Relaxed structures from a DFT study of Ti on Si's site at the C core of the basal 90° Shockley partial in SiC (P63mc)

They can include metastable forms and reference structures, such as a clean host or a free molecule. Learned potentials proposed many of the starting structures, and made any amorphous part.

The defect in the dipole's cell (C448Si447Ti, charge -2), relaxed in r2SCAN:
896
Lattice="19.5527 -20.1928 -1.5565 17.7566 20.1928 1.5522 0 0 12.3107" pbc="T T T"
Si 8.839 -2.385 -0.066
C 17.581 -17.965 -0.01
Si 19.378 -17.346 -0.005
C 19.458 -15.451 -0.005
Si 15.942 -14.794 -0.008
Si 21.251 -14.831 -0.005
C 15.97 -12.903 -0.009
C 21.285 -12.924 -0.008
Si 14.206 -12.27 -0.01
Si 19.515 -12.29 -0.008
Si 24.856 -12.316 -0.013
C 14.201 -10.398 -0.012
C 19.519 -10.396 -0.01
C 24.864 -10.399 -0.01
Si 12.425 -9.781 -0.013
Si 17.74 -9.763 -0.011
Si 23.084 -9.759 -0.009
Si 28.432 -9.762 -0.012
C 12.404 -7.908 -0.019
C 17.716 -7.871 -0.013
C 23.073 -7.846 -0.009
C 28.44 -7.83 -0.006
Si 8.878 -7.343 -0.028
Si 14.16 -7.267 -0.016
Si 19.485 -7.24 -0.011
Si 24.855 -7.201 -0.007
Si 30.232 -7.205 -0.014
C 8.876 -5.498 -0.047
C 14.114 -5.392 -0.019
C 19.431 -5.351 -0.012
C 24.826 -5.287 -0.004
C 30.257 -5.287 -0.019
Si 5.405 -4.821 -0.007
Si 10.617 -4.827 -0.03
Si 15.857 -4.737 -0.016
Si 21.196 -4.707 -0.012
Si 32.078 -4.688 -0.009
Si 26.615 -4.619 0.032
C 10.59 -2.976 -0.033
C 5.484 -2.949 0.004
C 15.752 -2.848 -0.015
C 21.083 -2.812 -0.016
C 32.159 -2.783 -0.013
Si 3.796 -2.239 0.022
Si 13.949 -2.233 -0.024
Si 19.259 -2.197 -0.013
Si 24.639 -2.118 0.01
Si 30.373 -2.107 -0.027
C 13.738 -0.351 -0.011
C 19.058 -0.312 -0.011
C 36.01 -0.304 -0.002
C 26.562 -2.684 0.091
C 4.06 -0.355 0.083
Si 6.025 0.191 0.103
Si 27.17 0.536 0.37
Si 9.308 0.213 1.392
Si 25.08 0.532 1.401
C 20.234 -17.982 1.538
C 22.124 -15.471 1.537
C 16.808 -15.432 1.531
Si 23.929 -14.864 1.53
Si 18.589 -14.81 1.532
C 13.326 -12.881 1.53
C 18.623 -12.912 1.53
C 23.956 -12.944 1.528
Si 16.857 -12.279 1.529
Si 22.182 -12.301 1.531
C 11.547 -10.41 1.527
C 16.857 -10.396 1.527
C 22.19 -10.397 1.53
C 27.54 -10.406 1.528
Si 9.77 -9.805 1.526
Si 15.08 -9.769 1.526
Si 20.408 -9.764 1.529
Si 25.76 -9.757 1.529
C 9.759 -7.944 1.516
C 15.056 -7.887 1.521
C 20.388 -7.863 1.528
C 25.76 -7.832 1.531
Si 11.517 -7.304 1.52
Si 16.816 -7.25 1.524
Si 22.164 -7.227 1.529
Si 27.546 -7.189 1.537
C 6.236 -5.487 1.532
C 11.489 -5.441 1.517
C 16.763 -5.367 1.523
C 22.115 -5.332 1.529
C 27.554 -5.268 1.548
Si 8.007 -4.912 1.496
Si 13.221 -4.765 1.519
Si 18.516 -4.723 1.525
Si 23.888 -4.678 1.532
Si 29.381 -4.656 1.534
C 8.024 -3.102 1.459
C 13.138 -2.879 1.523
C 18.403 -2.831 1.524
C 23.773 -2.783 1.533
C 29.452 -2.758 1.535
Si 11.351 -2.275 1.507
Si 16.592 -2.211 1.524
Si 21.935 -2.177 1.528
Si 33.115 -2.173 1.53
C 16.38 -0.327 1.536
C 21.695 -0.295 1.525
C 33.358 -0.28 1.503
Si 14.539 0.287 1.543
Si 19.893 0.327 1.53
Si 35.163 0.335 1.527
Si 29.926 0.395 1.526
C 8.97 2.118 1.498
C 14.385 2.184 1.538
C 19.729 2.219 1.534
C 24.914 2.383 1.55
Si 5.207 2.77 1.549
Si 10.754 2.759 1.522
Si 16.152 2.82 1.536
Si 21.47 2.862 1.535
Si 31.86 2.895 1.546
C 5.258 4.686 1.545
C 10.695 4.67 1.534
C 16.073 4.714 1.538
C 21.399 4.746 1.543
C 31.922 4.781 1.546
Si 7.065 5.306 1.524
Si 12.473 5.318 1.535
Si 17.839 5.353 1.54
Si 28.428 5.458 1.55
C 7.079 7.234 1.537
C 12.448 7.233 1.54
C 17.8 7.249 1.543
C 23.119 7.277 1.549
C 28.427 7.321 1.544
Si 10.657 7.856 1.54
Si 16.014 7.87 1.543
Si 21.342 7.883 1.545
C 10.659 9.777 1.545
C 16.007 9.766 1.546
C 21.326 9.757 1.545
C 26.642 9.773 1.542
Si 14.229 10.405 1.546
Si 19.556 10.393 1.546
Si 24.866 10.381 1.543
C 24.862 12.244 1.541
C 14.249 12.311 1.55
C 19.566 12.281 1.548
Si 16.038 12.93 1.55
Si 21.343 12.894 1.547
C 2.879 -2.879 1.551
Si 6.356 -2.377 1.563
Si 27.659 -2.093 1.608
C 11.122 -0.393 1.556
C 1.341 -0.321 1.558
Si 3.164 0.291 1.569
C 3.363 2.186 1.559
C 30.084 2.288 1.56
Si 26.665 2.99 1.602
C 26.668 4.844 1.574
Si 23.148 5.4 1.551
Si 26.651 7.915 1.55
C 16.091 14.823 1.553
C 21.381 14.77 1.551
Si 17.89 15.449 1.555
C 17.999 17.343 1.561
Si 16.256 17.994 1.557
C 28.155 -0.24 1.738
C 6.725 -0.547 1.822
C 8.236 -0.547 2.643
C 8.873 -5.505 3.046
Si 10.602 -4.823 3.048
Si 8.779 -2.369 2.958
Si 24.681 -2.122 3.042
C 24.413 -0.239 2.998
C 30.818 -0.248 3.016
Si 22.556 0.357 3.043
Si 7.944 2.725 3.013
C 17.576 -17.964 3.07
Si 19.373 -17.344 3.075
C 19.455 -15.449 3.072
Si 15.953 -14.781 3.07
Si 21.248 -14.829 3.074
C 15.977 -12.896 3.069
C 21.283 -12.923 3.07
Si 14.209 -12.273 3.069
Si 19.513 -12.29 3.07
Si 24.857 -12.317 3.066
C 14.204 -10.4 3.066
C 19.518 -10.396 3.068
C 24.866 -10.4 3.068
Si 12.428 -9.787 3.063
Si 17.739 -9.765 3.067
Si 23.084 -9.76 3.068
Si 28.432 -9.761 3.069
C 12.41 -7.918 3.055
C 17.715 -7.872 3.064
C 23.074 -7.847 3.068
C 28.44 -7.829 3.077
Si 8.879 -7.351 3.059
Si 14.164 -7.273 3.058
Si 19.484 -7.241 3.066
Si 24.856 -7.202 3.069
Si 30.232 -7.205 3.078
C 14.121 -5.398 3.054
C 19.429 -5.352 3.065
C 24.829 -5.291 3.069
C 30.259 -5.287 3.086
Si 5.398 -4.83 3.08
Si 15.861 -4.739 3.061
Si 21.193 -4.709 3.066
Si 32.085 -4.696 3.077
Si 26.619 -4.622 3.076
C 5.469 -2.958 3.102
C 10.556 -2.934 3.052
C 15.759 -2.849 3.063
C 21.076 -2.817 3.064
C 32.178 -2.801 3.081
C 26.57 -2.689 3.078
Si 3.771 -2.254 3.096
Si 13.959 -2.239 3.064
Si 19.255 -2.199 3.063
Si 30.41 -2.111 3.072
C 3.954 -0.357 3.127
C 13.699 -0.359 3.113
C 19.046 -0.315 3.059
C 35.995 -0.303 3.079
Si 11.816 0.224 3.144
Si 0.503 0.317 3.097
Si 17.24 0.311 3.064
Si 32.563 0.361 3.054
C 6.07 2.124 3.092
C 11.671 2.129 3.086
C 17.075 2.205 3.069
C 22.358 2.244 3.076
C 32.711 2.256 3.079
C 27.529 2.376 3.149
Si 2.499 2.821 3.099
Si 13.454 2.783 3.08
Si 18.826 2.841 3.071
Si 24.073 2.926 3.099
Si 34.489 2.87 3.08
Si 29.279 2.999 3.094
C 7.954 4.652 3.05
C 13.382 4.686 3.077
C 18.745 4.729 3.077
C 24.034 4.797 3.1
C 29.302 4.851 3.084
Si 9.761 5.279 3.069
Si 15.159 5.335 3.078
Si 20.502 5.37 3.081
Si 25.785 5.442 3.108
Si 31.072 5.438 3.084
C 9.76 7.214 3.078
C 15.125 7.241 3.081
C 20.464 7.258 3.083
C 25.771 7.306 3.093
Si 7.979 7.861 3.077
Si 13.334 7.861 3.082
Si 18.684 7.876 3.082
Si 23.994 7.9 3.087
Si 29.311 7.922 3.084
C 13.332 9.77 3.085
C 18.671 9.762 3.084
C 23.981 9.762 3.083
Si 11.553 10.42 3.084
Si 16.898 10.399 3.084
Si 22.207 10.383 3.084
C 11.566 12.346 3.088
C 16.915 12.296 3.088
C 22.207 12.256 3.086
Si 18.697 12.916 3.088
Si 23.98 12.853 3.082
Si 13.364 12.952 3.087
C 18.746 14.803 3.092
C 13.407 14.853 3.088
Si 20.535 15.424 3.092
Si 15.219 15.467 3.091
C 15.322 17.365 3.092
Si 18.91 17.977 3.101
Si 5.754 0.225 3.179
Si 27.876 0.564 3.444
Si 8.296 0.202 4.374
C 8.039 -3.025 4.538
Si 29.97 0.541 4.474
C 8.789 2.081 4.541
C 20.231 -17.98 4.615
C 22.122 -15.467 4.613
C 16.806 -15.434 4.61
Si 23.927 -14.859 4.611
Si 18.589 -14.812 4.612
C 13.324 -12.889 4.609
C 18.623 -12.914 4.61
C 23.955 -12.942 4.606
Si 16.858 -12.28 4.609
Si 22.181 -12.301 4.609
C 11.551 -10.412 4.604
C 16.857 -10.396 4.607
C 22.19 -10.397 4.607
C 27.539 -10.408 4.605
Si 9.773 -9.814 4.603
Si 15.081 -9.769 4.604
Si 20.408 -9.763 4.607
Si 25.76 -9.757 4.607
C 9.765 -7.958 4.593
C 15.056 -7.887 4.6
C 20.389 -7.861 4.605
C 25.758 -7.831 4.609
Si 11.521 -7.317 4.59
Si 16.817 -7.252 4.602
Si 22.166 -7.225 4.606
Si 27.542 -7.18 4.615
C 6.247 -5.48 4.609
C 11.499 -5.457 4.58
C 16.765 -5.368 4.601
C 22.122 -5.327 4.605
C 27.531 -5.244 4.627
Si 8.011 -4.878 4.577
Si 13.236 -4.789 4.596
Si 18.518 -4.725 4.603
Si 23.899 -4.671 4.605
Si 29.336 -4.605 4.611
C 2.869 -2.875 4.632
C 13.172 -2.912 4.599
C 18.407 -2.833 4.603
C 23.808 -2.768 4.596
C 29.334 -2.63 4.607
Si 11.397 -2.358 4.613
Si 6.357 -2.311 4.635
Si 16.603 -2.214 4.601
Si 21.947 -2.175 4.596
Si 33.125 -2.174 4.612
C 1.344 -0.321 4.648
C 16.412 -0.328 4.604
C 21.697 -0.295 4.571
C 33.356 -0.281 4.609
Si 14.597 0.29 4.611
Si 19.895 0.326 4.588
Si 35.158 0.337 4.621
Si 25.12 0.384 4.597
C 3.366 2.183 4.647
C 14.408 2.185 4.608
C 19.726 2.218 4.607
C 24.961 2.282 4.631
C 30.143 2.391 4.623
Si 10.682 2.678 4.602
Si 5.208 2.771 4.648
Si 16.166 2.825 4.609
Si 21.465 2.862 4.612
Si 31.894 2.937 4.62
C 10.657 4.623 4.612
C 5.259 4.683 4.63
C 16.078 4.716 4.615
C 21.397 4.747 4.619
C 31.942 4.809 4.621
Si 7.067 5.292 4.607
Si 12.453 5.295 4.614
Si 17.843 5.355 4.617
Si 23.143 5.413 4.627
Si 28.428 5.447 4.633
C 7.081 7.225 4.615
C 12.437 7.219 4.618
C 17.802 7.25 4.62
C 23.116 7.284 4.625
C 28.428 7.314 4.625
Si 10.653 7.855 4.617
Si 16.015 7.87 4.619
Si 21.34 7.885 4.623
Si 26.652 7.912 4.628
C 10.658 9.776 4.622
C 16.007 9.766 4.622
C 21.325 9.759 4.623
C 26.643 9.768 4.619
Si 14.229 10.406 4.622
Si 19.555 10.393 4.623
Si 24.866 10.377 4.622
C 24.862 12.24 4.62
C 14.248 12.313 4.625
C 19.564 12.28 4.627
Si 16.037 12.93 4.626
Si 21.34 12.891 4.626
C 16.089 14.824 4.629
C 21.375 14.767 4.631
Si 17.887 15.449 4.631
C 17.993 17.346 4.638
Si 16.249 17.994 4.634
Si 27.379 -2.066 4.674
C 6.547 -0.414 4.739
Si 3.168 0.29 4.679
Si 26.671 2.971 4.676
C 26.665 4.831 4.65
C 11.02 -0.528 4.796
C 26.895 -0.234 4.798
C 9.491 -0.557 5.523
Si 8.959 -2.384 6.002
C 17.58 -17.965 6.147
Si 15.942 -14.794 6.148
C 15.971 -12.904 6.147
C 21.285 -12.924 6.149
Si 14.207 -12.272 6.146
Si 19.515 -12.29 6.148
Si 24.857 -12.318 6.145
C 14.204 -10.4 6.143
C 19.519 -10.396 6.146
C 24.865 -10.401 6.146
Si 12.427 -9.787 6.143
Si 17.74 -9.764 6.145
Si 23.084 -9.76 6.146
Si 28.433 -9.761 6.144
C 12.408 -7.916 6.137
C 17.716 -7.871 6.142
C 23.073 -7.846 6.146
C 28.44 -7.83 6.149
Si 8.88 -7.362 6.127
Si 14.164 -7.275 6.141
Si 19.485 -7.241 6.144
Si 24.855 -7.201 6.148
Si 30.232 -7.205 6.141
C 8.885 -5.522 6.103
C 14.123 -5.401 6.14
C 19.432 -5.351 6.142
C 30.257 -5.287 6.137
Si 10.634 -4.883 6.137
Si 5.395 -4.828 6.144
Si 15.865 -4.743 6.141
Si 21.197 -4.708 6.143
Si 32.078 -4.688 6.147
C 10.645 -3.055 6.139
C 5.459 -2.954 6.145
C 15.771 -2.854 6.142
C 21.085 -2.813 6.138
C 32.159 -2.783 6.142
Si 13.981 -2.246 6.142
Si 19.263 -2.198 6.139
Si 30.373 -2.107 6.129
C 19.069 -0.313 6.137
C 24.234 -0.263 6.1
C 30.64 -0.216 6.081
Si 17.257 0.312 6.142
Si 22.49 0.348 6.123
Si 32.496 0.372 6.128
C 11.703 2.127 6.128
C 17.08 2.206 6.147
C 22.349 2.243 6.147
Si 7.96 2.714 6.126
Si 13.472 2.796 6.139
Si 18.83 2.84 6.15
C 7.961 4.646 6.143
Si 19.377 -17.346 6.155
C 19.458 -15.45 6.152
Si 21.251 -14.83 6.154
C 24.826 -5.287 6.152
Si 26.615 -4.619 6.187
C 26.562 -2.684 6.246
Si 3.772 -2.247 6.177
Si 24.639 -2.118 6.165
C 4.021 -0.355 6.237
C 13.8 -0.359 6.15
C 36.002 -0.304 6.154
Si 11.994 0.229 6.184
Si 0.494 0.319 6.175
C 6.098 2.13 6.205
C 32.699 2.257 6.158
C 27.517 2.352 6.227
Si 2.494 2.826 6.181
Si 24.067 2.93 6.153
Si 29.27 2.947 6.177
Si 34.485 2.867 6.162
C 13.389 4.694 6.15
C 18.747 4.728 6.155
C 24.031 4.798 6.159
C 29.295 4.819 6.17
Si 9.762 5.281 6.151
Si 15.164 5.34 6.152
Si 20.504 5.37 6.159
Si 25.784 5.44 6.182
Si 31.066 5.426 6.162
C 9.761 7.215 6.155
C 15.127 7.243 6.157
C 20.465 7.257 6.161
C 25.771 7.304 6.169
Si 7.979 7.86 6.155
Si 13.336 7.861 6.155
Si 18.685 7.876 6.16
Si 23.994 7.897 6.165
Si 29.312 7.921 6.161
C 13.334 9.769 6.159
C 18.67 9.762 6.162
C 23.981 9.76 6.161
Si 11.555 10.416 6.161
Si 16.897 10.399 6.162
Si 22.209 10.383 6.162
C 11.572 12.335 6.165
C 16.913 12.296 6.165
C 22.21 12.258 6.163
Si 13.367 12.95 6.166
Si 18.695 12.916 6.166
Si 23.987 12.855 6.16
C 13.412 14.849 6.17
C 18.743 14.803 6.17
Si 20.53 15.424 6.172
Si 15.221 15.466 6.17
C 15.328 17.364 6.173
Si 18.902 17.977 6.182
Si 5.901 0.221 6.314
Si 27.17 0.536 6.526
Si 9.419 0.177 7.364
C 8.039 -3.071 7.522
Si 8.013 -4.899 7.621
Si 25.079 0.532 7.557
C 8.993 2.094 7.587
C 20.235 -17.983 7.697
C 22.125 -15.471 7.695
C 16.808 -15.432 7.687
Si 23.932 -14.865 7.692
Si 18.589 -14.81 7.688
C 13.327 -12.882 7.685
C 18.623 -12.912 7.686
C 23.957 -12.945 7.686
Si 16.858 -12.28 7.685
Si 22.183 -12.302 7.687
C 11.549 -10.411 7.684
C 16.858 -10.396 7.683
C 22.19 -10.397 7.685
C 27.54 -10.407 7.683
Si 9.771 -9.809 7.684
Si 15.081 -9.771 7.683
Si 20.408 -9.764 7.685
Si 25.76 -9.758 7.685
C 9.761 -7.95 7.674
C 15.057 -7.888 7.68
C 20.388 -7.863 7.683
C 25.76 -7.832 7.686
Si 11.523 -7.319 7.682
Si 16.818 -7.252 7.682
Si 22.164 -7.228 7.684
Si 27.546 -7.189 7.692
C 6.241 -5.483 7.678
C 11.502 -5.464 7.682
C 16.767 -5.369 7.681
C 22.115 -5.332 7.684
C 27.553 -5.267 7.703
Si 13.231 -4.777 7.679
Si 18.52 -4.725 7.681
Si 23.888 -4.678 7.688
Si 29.381 -4.656 7.69
C 2.871 -2.881 7.706
C 13.166 -2.891 7.681
C 18.413 -2.834 7.68
C 23.774 -2.783 7.689
C 29.452 -2.758 7.69
Si 6.349 -2.381 7.68
Si 11.39 -2.3 7.669
Si 16.608 -2.213 7.682
Si 21.935 -2.177 7.683
Si 33.114 -2.173 7.686
C 11.195 -0.415 7.701
C 1.328 -0.32 7.712
C 16.426 -0.327 7.681
C 21.695 -0.295 7.68
C 33.356 -0.28 7.66
Si 3.145 0.294 7.738
Si 14.614 0.293 7.693
Si 19.895 0.326 7.686
Si 35.161 0.336 7.685
Si 29.926 0.395 7.681
C 3.359 2.189 7.719
C 14.405 2.189 7.681
C 19.729 2.219 7.69
C 30.084 2.288 7.715
C 24.913 2.383 7.705
Si 5.203 2.78 7.726
Si 10.77 2.759 7.667
Si 16.164 2.826 7.686
Si 21.471 2.862 7.691
Si 31.86 2.894 7.702
C 5.256 4.691 7.706
C 10.698 4.67 7.684
C 16.079 4.719 7.691
C 21.4 4.745 7.699
C 26.667 4.844 7.73
C 31.923 4.78 7.701
Si 7.068 5.296 7.686
Si 12.476 5.321 7.692
Si 17.843 5.356 7.694
Si 23.149 5.4 7.706
Si 28.428 5.458 7.705
C 7.081 7.228 7.692
C 12.449 7.235 7.696
C 17.802 7.251 7.697
C 23.12 7.276 7.704
C 28.428 7.32 7.7
Si 10.657 7.856 7.695
Si 16.016 7.872 7.697
Si 21.342 7.882 7.701
Si 26.651 7.912 7.706
C 10.659 9.777 7.699
C 16.007 9.767 7.7
C 21.326 9.757 7.7
C 26.643 9.768 7.698
Si 14.229 10.405 7.7
Si 19.555 10.392 7.701
Si 24.866 10.376 7.699
C 24.862 12.237 7.696
C 14.248 12.311 7.704
C 19.564 12.28 7.704
Si 16.037 12.93 7.705
Si 21.341 12.891 7.703
C 16.089 14.823 7.709
C 21.375 14.766 7.706
Si 17.886 15.448 7.711
C 17.992 17.343 7.718
Si 16.25 17.994 7.713
Si 27.659 -2.093 7.763
Si 26.664 2.989 7.758
C 6.728 -0.555 7.873
C 28.155 -0.24 7.894
C 8.249 -0.58 8.512
Si 8.782 -2.354 9.048
C 17.576 -17.964 9.226
Si 19.374 -17.345 9.231
C 19.455 -15.449 9.228
Si 15.952 -14.781 9.226
Si 21.249 -14.83 9.229
C 15.977 -12.896 9.225
C 21.283 -12.924 9.226
Si 14.208 -12.273 9.225
Si 19.513 -12.29 9.226
Si 24.861 -12.32 9.221
C 14.204 -10.401 9.223
C 19.519 -10.397 9.224
C 24.867 -10.402 9.223
Si 12.428 -9.787 9.223
Si 17.74 -9.765 9.223
Si 23.085 -9.761 9.224
Si 28.433 -9.761 9.224
C 12.411 -7.919 9.219
C 17.715 -7.872 9.221
C 23.074 -7.847 9.224
C 28.44 -7.829 9.232
Si 8.876 -7.34 9.208
Si 14.164 -7.271 9.219
Si 19.484 -7.242 9.222
Si 24.856 -7.202 9.225
Si 30.232 -7.205 9.233
C 8.868 -5.49 9.184
C 14.123 -5.397 9.216
C 19.43 -5.352 9.222
C 24.829 -5.29 9.224
C 30.259 -5.287 9.242
Si 5.4 -4.83 9.226
Si 10.602 -4.817 9.198
Si 15.863 -4.739 9.219
Si 21.194 -4.709 9.222
Si 32.085 -4.696 9.233
Si 26.618 -4.622 9.232
C 5.476 -2.969 9.228
C 10.552 -2.942 9.178
C 15.768 -2.85 9.22
C 21.078 -2.817 9.221
C 32.178 -2.801 9.238
C 26.57 -2.689 9.234
Si 3.784 -2.248 9.241
Si 13.974 -2.229 9.223
Si 19.258 -2.199 9.222
Si 24.68 -2.122 9.198
Si 30.41 -2.111 9.228
C 13.788 -0.345 9.22
C 19.051 -0.316 9.219
C 35.995 -0.303 9.237
C 24.411 -0.24 9.154
C 30.818 -0.248 9.172
Si 11.932 0.241 9.25
Si 17.248 0.312 9.226
Si 22.554 0.357 9.2
Si 32.563 0.361 9.211
C 6.103 2.114 9.239
C 11.704 2.153 9.214
C 17.076 2.206 9.226
C 22.357 2.243 9.233
C 32.711 2.256 9.235
Si 7.99 2.674 9.176
Si 13.471 2.799 9.225
Si 18.826 2.842 9.227
Si 34.489 2.87 9.237
Si 29.279 2.999 9.25
C 7.971 4.633 9.199
C 13.397 4.701 9.229
C 18.746 4.729 9.233
C 29.302 4.85 9.24
Si 9.771 5.282 9.225
Si 15.167 5.343 9.232
Si 20.503 5.37 9.236
Si 31.072 5.438 9.24
C 9.763 7.217 9.232
C 15.13 7.247 9.235
C 20.465 7.258 9.239
C 25.771 7.306 9.249
Si 7.981 7.859 9.232
Si 13.339 7.868 9.235
Si 18.685 7.876 9.237
Si 23.994 7.899 9.243
Si 29.311 7.921 9.24
C 13.334 9.775 9.238
C 18.671 9.762 9.239
C 23.981 9.761 9.239
Si 11.553 10.421 9.239
Si 16.897 10.399 9.24
Si 22.208 10.383 9.24
C 11.566 12.347 9.243
C 16.914 12.296 9.243
C 22.208 12.257 9.24
Si 18.696 12.915 9.244
Si 23.983 12.855 9.235
Si 13.364 12.952 9.242
C 18.744 14.802 9.248
C 13.407 14.853 9.244
Si 20.532 15.422 9.248
Si 15.218 15.467 9.247
C 15.321 17.365 9.25
C 3.971 -0.356 9.258
Si 5.824 0.202 9.309
Si 0.506 0.317 9.258
C 27.529 2.376 9.304
Si 2.502 2.819 9.261
Si 24.072 2.926 9.255
C 24.033 4.796 9.256
Si 25.784 5.442 9.264
Si 18.904 17.977 9.258
Si 27.876 0.564 9.599
Ti 8.758 0.143 10.573
Si 29.969 0.541 10.63
C 9.76 -7.945 10.747
Si 11.517 -7.302 10.749
C 11.488 -5.439 10.738
Si 8.013 -4.856 10.72
Si 13.223 -4.765 10.748
C 8.045 -3.005 10.67
C 13.139 -2.891 10.744
Si 11.347 -2.262 10.728
C 11.122 -0.438 10.714
C 21.695 -0.295 10.73
Si 19.891 0.326 10.749
C 8.908 2.203 10.734
C 20.236 -17.981 10.768
C 22.126 -15.47 10.766
C 16.806 -15.434 10.765
Si 23.932 -14.864 10.761
Si 18.588 -14.811 10.767
C 13.323 -12.888 10.764
C 18.623 -12.913 10.765
C 23.957 -12.944 10.76
Si 16.857 -12.279 10.764
Si 22.183 -12.302 10.763
C 11.548 -10.409 10.761
C 16.857 -10.395 10.763
C 22.191 -10.397 10.763
C 27.539 -10.408 10.76
Si 9.771 -9.805 10.758
Si 15.081 -9.767 10.761
Si 20.409 -9.763 10.762
Si 25.76 -9.757 10.762
C 15.056 -7.885 10.758
C 20.39 -7.861 10.761
C 25.758 -7.83 10.765
Si 16.817 -7.25 10.759
Si 22.167 -7.225 10.762
Si 27.542 -7.18 10.771
C 6.249 -5.471 10.761
C 16.764 -5.367 10.759
C 22.122 -5.327 10.761
C 27.531 -5.243 10.782
Si 18.517 -4.724 10.76
Si 23.899 -4.671 10.761
Si 29.336 -4.605 10.766
C 2.887 -2.873 10.786
C 18.406 -2.833 10.761
C 23.807 -2.768 10.752
C 29.334 -2.63 10.762
Si 6.354 -2.299 10.764
Si 16.6 -2.212 10.761
Si 21.946 -2.175 10.754
Si 33.126 -2.174 10.768
Si 27.378 -2.066 10.829
C 6.543 -0.475 10.805
C 1.362 -0.321 10.801
C 16.41 -0.327 10.767
C 33.358 -0.281 10.766
Si 3.207 0.281 10.828
Si 14.589 0.291 10.767
Si 35.16 0.336 10.778
Si 25.119 0.384 10.753
C 3.384 2.179 10.799
C 14.404 2.19 10.765
C 19.723 2.219 10.765
C 24.961 2.282 10.786
C 30.142 2.391 10.778
Si 5.238 2.75 10.798
Si 10.728 2.732 10.751
Si 16.161 2.825 10.767
Si 21.463 2.862 10.769
Si 31.894 2.938 10.776
Si 26.671 2.971 10.831
C 5.27 4.673 10.784
C 10.693 4.665 10.763
C 16.079 4.718 10.77
C 21.396 4.747 10.775
C 26.665 4.831 10.806
C 31.942 4.809 10.777
Si 7.081 5.279 10.76
Si 12.471 5.317 10.767
Si 17.843 5.356 10.773
Si 23.142 5.413 10.783
Si 28.428 5.448 10.788
C 7.086 7.219 10.768
C 12.449 7.235 10.773
C 17.803 7.251 10.776
C 23.115 7.285 10.782
C 28.427 7.314 10.781
Si 10.658 7.857 10.772
Si 16.017 7.872 10.775
Si 21.34 7.886 10.779
Si 26.652 7.913 10.785
C 10.659 9.779 10.777
C 16.007 9.768 10.778
C 21.325 9.76 10.779
C 26.642 9.77 10.776
Si 14.23 10.407 10.778
Si 19.555 10.393 10.779
Si 24.866 10.38 10.777
C 24.862 12.244 10.774
C 14.248 12.314 10.781
C 19.565 12.28 10.782
Si 16.038 12.931 10.782
Si 21.341 12.891 10.781
C 16.09 14.824 10.785
C 21.377 14.765 10.784
Si 17.888 15.45 10.788
C 17.996 17.346 10.796
Si 16.251 17.994 10.791
C 26.894 -0.234 10.954
C 8.785 -0.608 12.247
C 30.64 -0.216 12.237
C 24.234 -0.263 12.256
Si 11.878 0.234 12.263
Si 0.507 0.317 12.326
Si 17.237 0.312 12.307
Si 22.49 0.348 12.28
Si 32.496 0.372 12.283
C 11.691 2.149 12.292
C 17.072 2.205 12.308
C 22.349 2.243 12.303
C 32.699 2.257 12.314
Si 7.997 2.712 12.286
Si 2.502 2.821 12.328
Si 13.461 2.793 12.3
Si 18.825 2.839 12.307
Si 24.067 2.931 12.308
Si 29.27 2.947 12.332
Si 34.485 2.868 12.317
C 7.971 4.655 12.309
C 13.392 4.697 12.307
C 18.745 4.727 12.312
C 24.031 4.799 12.314
C 29.295 4.819 12.326
Si 9.772 5.288 12.302
Si 15.163 5.339 12.309
Si 20.502 5.369 12.315
Si 25.784 5.44 12.337
Si 31.065 5.427 12.318
C 9.765 7.221 12.311
C 15.129 7.244 12.313
C 20.464 7.257 12.317
C 25.77 7.305 12.325
Si 7.981 7.86 12.309
Si 13.339 7.866 12.312
Si 18.684 7.876 12.316
Si 23.994 7.899 12.321
Si 29.311 7.923 12.317
C 13.335 9.772 12.316
C 18.67 9.761 12.318
C 23.982 9.762 12.316
Si 11.555 10.417 12.317
Si 16.897 10.399 12.318
Si 22.209 10.386 12.317
C 11.572 12.335 12.321
C 16.914 12.297 12.321
C 22.212 12.261 12.318
Si 13.367 12.95 12.322
Si 18.697 12.917 12.321
Si 23.988 12.864 12.314
C 13.413 14.849 12.326
C 18.747 14.805 12.325
Si 20.538 15.427 12.326
Si 15.222 15.466 12.326
C 15.329 17.364 12.33
Si 18.916 17.978 12.337
C 6.14 2.116 12.351
C 27.517 2.352 12.383
